Relaxed surfaces of Ba4Ce2In2O11 (Pm)

Miller indices refer to the conventional cell with roughly a = 6.1 Å, b = 8.9 Å, c = 6.2 Å, beta = 90.1°. A slab's termination, or an adsorbate's site, needn't be the most stable one. Unless it was free, the lattice is the bulk crystal's, which may come from another functional.

A (010) slab (16 Ba, 8 Ce, 8 In and 44 O atoms), relaxed in r2SCAN:
76
Lattice="6.0661 0 0 -0.0461 12.1806 0 0 0 33.3695" pbc="T T F"
O 3.373 0.243 7.926
Ba 5.856 11.9 8.188
Ba 3 2.771 8.343
O 4.534 4.453 9.54
O 1.316 10.38 9.531
O 1.18 1.381 9.7
O 1.621 4.344 9.831
Ce 2.87 11.895 9.952
O 4.621 10.617 10.108
In 5.986 3.059 10.215
Ce 3.055 6.015 10.174
O 4.344 1.599 10.301
In 0.007 8.991 10.401
O 1.52 7.451 10.648
O 4.564 7.538 10.617
Ba 5.907 0.003 12.237
O 2.648 11.896 12.247
Ba 2.931 2.818 12.346
O 0.155 3.241 12.266
O 3.171 5.469 12.281
Ba 0.013 6 12.377
Ba 3.004 9.032 12.355
O 0.243 9.613 12.364
O 4.47 1.428 14.176
In 6.001 2.94 14.319
O 4.614 7.486 14.273
In -0.028 9.07 14.323
O 1.476 7.517 14.398
Ce 3.026 5.937 14.527
Ce 2.888 12.026 14.529
O 1.333 1.402 14.669
O 4.435 10.448 14.728
O 1.443 4.4 14.832
O 4.556 4.319 14.954
O 1.356 10.447 15.141
O 3.214 0.232 16.683
Ba 2.957 2.918 16.662
Ba 5.994 5.912 16.665
O 3.191 6.322 16.686
Ba 2.934 9.008 16.707
Ba 5.971 12.003 16.705
O 1.379 4.357 18.228
O 4.532 10.409 18.416
O 1.42 10.49 18.538
O 4.459 4.357 18.642
O 1.31 7.493 18.7
Ce 2.911 5.936 18.84
Ce 3.003 12.027 18.843
O 1.499 1.427 18.971
In -0.005 2.979 19.046
O 4.637 1.396 19.096
In 5.978 9.03 19.051
O 4.447 7.518 19.193
Ba 3.027 2.942 21.015
O 0.266 3.522 21.005
Ba 2.908 8.908 21.024
Ba -0.01 12.09 20.993
O 2.671 5.806 21.123
Ba 5.884 6.093 21.133
O 0.132 9.332 21.103
O 3.148 11.559 21.089
O 1.543 1.361 22.721
O 4.588 1.448 22.753
In 0.03 2.901 22.968
O 4.321 7.689 23.069
In 5.963 9.149 23.155
Ce 3.032 12.106 23.196
O 4.644 4.527 23.261
Ce 2.893 5.805 23.418
O 1.598 10.435 23.538
O 1.157 7.471 23.67
O 1.339 4.29 23.838
O 4.511 10.544 23.83
Ba 2.976 8.861 25.027
Ba 5.879 5.81 25.181
O 3.35 6.334 25.444

A (010) slab (8 Ba, 4 Ce, 4 In and 22 O atoms), relaxed in r2SCAN with the first 17 atoms held:
38
Lattice="6.0661 0 0 -0.0231 6.0903 0 0 0 31.4567" pbc="T T F"
O 3.116 0.281 12.292
Ba 2.99 2.94 12.292
Ba 6.019 5.874 12.292
O 1.437 4.357 13.984
O 4.545 4.356 14.05
Ce 2.986 5.932 14.453
O 1.419 1.402 14.627
In 6.033 2.973 14.677
O 4.55 1.43 14.772
Ba 2.976 2.846 16.685
O 0.093 3.458 16.685
O 2.945 5.55 16.685
Ba 6.019 6.086 16.685
O 4.55 1.43 18.598
O 1.419 1.402 18.742
In 6.033 2.973 18.692
Ce 2.986 5.932 18.916
O 0.186 3.333 7.805
O 2.651 5.72 7.991
Ba 2.758 3.088 8.096
Ba 5.995 5.902 8.148
O 4.268 1.681 9.84
In 5.946 2.971 9.83
Ce 2.905 6.024 10.111
O 1.115 1.282 10.183
O 4.629 4.581 10.303
O 1.483 4.262 10.499
O 4.544 4.373 19.291
O 1.436 4.364 19.39
O 3.088 0.183 21.114
Ba 3.01 2.996 21.129
Ba 6.035 6.001 21.093
O 1.459 4.513 22.898
O 4.578 4.5 22.884
O 1.442 1.554 22.962
O 4.588 1.552 23.065
Ce 3.035 0.005 23.2
In 6.054 3.037 23.21
